Relaxed point defects in CuSbS (Pnma)

Each is one defect in a periodic cell, named by the atoms that it adds and removes. Nearby atoms may have rearranged, and its site needn't be the most stable one. Unless it was free, the lattice is the bulk crystal's, which may come from another functional.

One Cu vacancy (Cu15S16Sb16), relaxed in r2SCAN:
47
Lattice="0 7.9916 -5.6517 0 -15.9832 0 -11.9386 0 0" pbc="T T T"
Cu -9.721 -2.96 -5.451
Cu -9.721 4.958 -5.451
Cu -9.718 0.999 -5.422
S -2.126 -6.993 -4.675
S -2.167 -2.994 -4.709
Sb -5.818 0.999 -4.652
S -2.145 0.999 -4.693
S -2.167 4.992 -4.709
Sb -5.819 -6.993 -4.634
Sb -5.81 -3.022 -4.643
Sb -5.81 5.02 -4.643
Sb -11.673 -6.993 -3.945
S -8.089 -6.993 -3.753
Sb -11.784 -2.984 -3.835
S -8.138 -3 -3.793
Sb -11.768 0.999 -3.793
S -8.141 0.999 -3.768
Sb -11.784 4.982 -3.835
S -8.138 4.998 -3.793
Cu -3.733 -10.991 -3.038
Cu -3.723 -6.993 -3.038
Cu -3.733 -2.994 -3.038
Cu -3.736 0.999 -3.047
Cu -8.198 -8.971 -2.619
Cu -8.198 -5.014 -2.619
Cu -8.256 -1.016 -2.61
Cu -8.256 3.014 -2.61
S -3.823 -12.99 -1.865
S -3.808 -8.988 -1.866
Sb -0.153 -8.936 -1.881
S -3.808 -4.997 -1.866
Sb -0.153 -5.05 -1.881
S -3.823 -0.996 -1.865
Sb -0.149 -12.964 -1.803
Sb -0.149 -1.021 -1.803
Sb -6.16 -13.001 -1.009
S -9.805 -12.904 -0.966
S -9.785 -8.963 -0.967
Sb -6.135 -9.012 -0.995
S -9.785 -5.022 -0.967
Sb -6.135 -4.973 -0.995
S -9.805 -1.081 -0.966
Sb -6.16 -0.984 -1.009
Cu -2.237 -13 -0.216
Cu -2.203 -8.984 -0.236
Cu -2.203 -5.002 -0.236
Cu -2.237 -0.985 -0.216
